Relaxed surfaces of Cu6Zn6Al (Fmm2)

Miller indices refer to the conventional cell with roughly a = 12.3 Å, b = 12.3 Å, c = 8.7 Å. A slab's termination, or an adsorbate's site, needn't be the most stable one. Unless it was free, the lattice is the bulk crystal's, which may come from another functional.

A (010) slab (4 Al, 24 Cu and 24 Zn atoms), relaxed in r2SCAN:
52
Lattice="7.5264 0 0 2.4618 7.1124 0 0 0 24.9885" pbc="T T F"
Zn 5.261 0.347 7.127
Zn 7.939 2.254 7.127
Zn 2.653 6.843 7.183
Cu 3.06 2.306 7.335
Cu 6.808 4.975 7.335
Zn 1.707 4.465 7.429
Cu 4.121 4.782 7.367
Zn 5.21 6.959 7.429
Zn 5.5 2.846 7.8
Cu 4.148 1.055 9.353
Cu 6.762 1.073 9.368
Al 1.704 1.499 9.374
Cu 7.634 3.537 9.353
Cu 3.247 3.6 9.382
Cu 5.524 5.222 9.382
Al 8.014 5.993 9.374
Cu 3.163 6.128 9.539
Zn 5.457 2.906 10.472
Zn 1.676 4.45 11.185
Zn 5.235 6.984 11.185
Zn 5.317 0.448 11.525
Zn 7.826 2.235 11.525
Cu 4.146 4.747 11.461
Cu 3.177 2.298 11.562
Cu 6.777 4.861 11.562
Zn 2.715 6.756 11.916
Zn 5.248 3.2 13.072
Cu 1.783 1.305 13.427
Cu 8.171 5.854 13.427
Cu 6.678 1.191 13.527
Zn 2.784 4.004 13.463
Zn 5.293 5.791 13.463
Zn 4.208 0.894 13.803
Zn 7.767 3.428 13.803
Zn 2.924 6.463 14.516
Cu 5.695 2.572 15.449
Cu 5.779 0.044 15.606
Cu 8.057 1.666 15.606
Al 3.02 2.436 15.614
Cu 1.616 4.612 15.636
Cu 4.23 4.629 15.62
Al 6.698 5.056 15.614
Cu 5.102 7.094 15.636
Zn 2.968 6.402 17.189
Zn 4.24 0.909 17.56
Cu 6.654 1.226 17.622
Zn 7.743 3.403 17.56
Cu 1.814 1.419 17.654
Cu 8.054 5.862 17.654
Zn 5.186 3.287 17.806
Zn 2.729 3.903 17.862
Zn 5.407 5.81 17.862

A (111) slab (4 Al, 24 Cu and 24 Zn atoms), relaxed in r2SCAN with the first 18 atoms held:
52
Lattice="7.5264 0 0 -2.5323 7.1409 0 0 0 25.024" pbc="T T F"
Cu 0.51 0.759 10.775
Zn 5.186 3.656 11.145
Zn 1.714 6.158 11.094
Al 2.868 1.229 11.594
Zn 0.191 3.143 11.575
Cu 4.13 5.904 11.564
Cu 5.713 1.268 11.662
Cu -0.726 5.89 11.656
Zn 2.673 3.868 11.786
Zn 0.191 0.248 13.238
Cu 4.264 2.282 13.427
Cu 0.655 4.793 13.42
Cu 1.629 2.324 13.501
Zn 5.382 4.829 13.459
Zn 2.654 6.759 13.463
Zn 2.673 0.065 13.97
Al -0.808 2.594 13.971
Zn 2.972 4.323 14.347
Zn 2.918 1.145 7.187
Zn 2.949 3.635 7.166
Zn 0.454 3.394 7.311
Cu 5.5 1.154 7.379
Cu -0.706 5.791 7.41
Cu 4.188 5.881 7.414
Zn 5.425 3.705 7.522
Al 1.756 6.025 7.605
Zn 0.475 0.791 7.95
Cu 2.618 0.019 9.446
Zn 4.211 2.071 9.369
Cu -0.844 2.428 9.382
Cu 5.869 0.004 9.468
Cu 1.768 2.492 9.501
Cu 3.163 4.613 9.488
Zn 0.422 4.651 9.547
Zn 5.492 5.66 9.494
Cu 0.637 1.026 15.535
Zn 2.976 2.025 15.642
Cu 0.827 3.548 15.631
Cu 5.068 3.556 15.612
Cu 4.24 6.052 15.603
Zn 5.47 1.052 15.672
Zn -0.855 5.582 15.662
Cu 1.606 5.999 15.668
Cu 2.943 4.294 17.035
Zn -0.798 2.565 17.507
Zn 2.782 0.125 17.559
Cu 4.276 2.211 17.701
Cu 1.632 2.324 17.677
Cu 0.47 4.769 17.683
Al 5.275 4.773 17.83
Zn 2.782 6.708 17.804
Zn 0.234 0.225 17.894

A (100) slab (4 Al, 24 Cu and 24 Zn atoms), relaxed in r2SCAN:
52
Lattice="7.5767 0 0 2.5456 7.1362 0 0 0 24.9976" pbc="T T F"
Zn 5.273 0.428 7.24
Zn 7.948 2.314 7.24
Al 2.735 6.868 7.246
Cu 3.139 2.321 7.362
Zn 1.742 4.464 7.416
Cu 4.185 4.811 7.394
Cu 6.882 4.96 7.362
Zn 5.332 6.995 7.416
Cu 5.564 2.854 7.995
Cu 4.167 1.088 9.381
Cu 6.826 1.065 9.367
Zn 1.702 1.442 9.4
Zn 3.372 3.575 9.413
Cu 7.698 3.577 9.381
Zn 5.622 5.161 9.413
Zn 8.192 6.018 9.4
Cu 3.246 6.143 9.603
Cu 5.57 2.846 10.562
Zn 1.683 4.469 11.215
Zn 5.348 7.053 11.215
Zn 5.339 0.467 11.484
Zn 7.889 2.265 11.484
Cu 4.213 4.771 11.493
Cu 3.262 2.333 11.627
Cu 6.829 4.848 11.627
Al 2.803 6.772 11.964
Al 5.318 3.203 13.034
Cu 1.768 1.28 13.371
Cu 8.323 5.901 13.371
Cu 6.728 1.203 13.505
Zn 2.823 4.035 13.514
Zn 5.374 5.833 13.514
Zn 4.198 0.901 13.782
Zn 7.863 3.485 13.782
Cu 3.055 6.414 14.435
Cu 5.762 2.575 15.395
Cu 2.637 0.009 15.616
Zn 5.888 0.007 15.585
Zn 8.137 1.593 15.585
Zn 3.131 2.449 15.597
Cu 4.31 4.633 15.63
Cu 9.228 4.656 15.616
Zn 6.763 5.01 15.597
Cu 3.049 6.422 17.003
Zn 4.258 0.896 17.582
Cu 6.7 1.243 17.603
Cu 1.82 1.392 17.635
Zn 7.848 3.427 17.582
Cu 8.2 5.889 17.635
Al 5.25 3.3 17.751
Zn 2.757 3.996 17.758
Zn 5.432 5.882 17.758

A (110) slab (6 Al, 36 Cu and 36 Zn atoms), relaxed in r2SCAN with the first 33 atoms held:
78
Lattice="8.714 0 0 0 8.7314 0 0 0 27.3583" pbc="T T F"
Zn 3.926 1.666 11.432
Zn 1.567 4.035 11.427
Al 6.964 4.713 11.385
Zn 4.626 7.028 11.397
Cu 1.422 1.49 11.571
Cu 7.152 7.223 11.575
Cu 4.324 4.366 11.819
Cu 7.713 0.945 12.141
Zn 0.845 7.852 12.142
Zn 5.941 2.663 12.725
Zn 2.641 6.032 12.704
Cu 5.516 0 13.023
Cu 3.023 0 13.106
Cu 8.627 3.126 13.065
Cu 8.627 5.624 13.065
Zn 2.598 2.663 13.404
Zn 5.899 6.032 13.425
Cu 0.827 0.945 13.988
Zn 7.695 7.852 13.987
Cu 4.216 4.366 14.311
Cu 7.118 1.49 14.558
Cu 1.388 7.223 14.555
Zn 4.614 1.666 14.697
Zn 6.973 4.035 14.703
Al 1.576 4.713 14.744
Zn 3.914 7.028 14.733
Al 2.564 0.347 15.742
Zn 0.226 2.663 15.753
Zn 8.239 6.032 15.789
Zn 5.881 8.401 15.784
Cu 2.751 2.857 15.932
Cu 5.735 5.856 15.928
Cu 8.637 0 16.175
Cu 5.638 5.672 7.403
Cu 0.059 0.025 7.609
Zn 6.332 0.626 7.708
Zn 8.178 2.462 7.703
Zn 2.497 8.158 7.706
Zn 5.657 3.16 7.776
Zn 0.698 6.342 7.773
Cu 3.158 5.713 7.883
Cu 4.175 1.232 8.835
Cu 1.163 4.154 8.841
Cu 7.47 4.603 8.803
Zn 7.121 7.111 8.818
Cu 4.639 7.55 8.79
Zn 1.671 1.665 8.863
Zn 3.451 3.527 9.312
Cu 5.206 5.286 9.665
Cu 8.653 0.024 10.035
Cu 5.775 2.856 10.237
Cu 2.787 5.838 10.23
Zn 8.279 2.614 10.341
Zn 2.638 8.368 10.338
Al 6.04 0.383 10.389
Zn 0.33 6.095 10.352
Zn 5.133 3.455 16.504
Cu 3.302 5.272 16.501
Zn 6.894 1.612 17.029
Zn 1.481 6.931 17.033
Cu 7.355 4.306 17.261
Cu 4.175 7.5 17.273
Cu 4.252 1.259 17.605
Cu 1.123 4.374 17.593
Zn 6.986 7.112 17.707
Zn 1.596 1.766 17.902
Cu 5.16 5.312 18.348
Zn 3.365 3.531 18.482
Cu 8.619 0.107 18.697
Cu 5.789 2.98 18.889
Cu 2.84 5.936 18.859
Zn 2.437 8.407 18.939
Zn 8.274 2.629 19.005
Zn 0.498 6.373 19.343
Al 6.17 0.645 19.357
Al 7.144 4.868 19.742
Zn 4.687 7.291 19.766
Cu 7.098 7.273 20.12
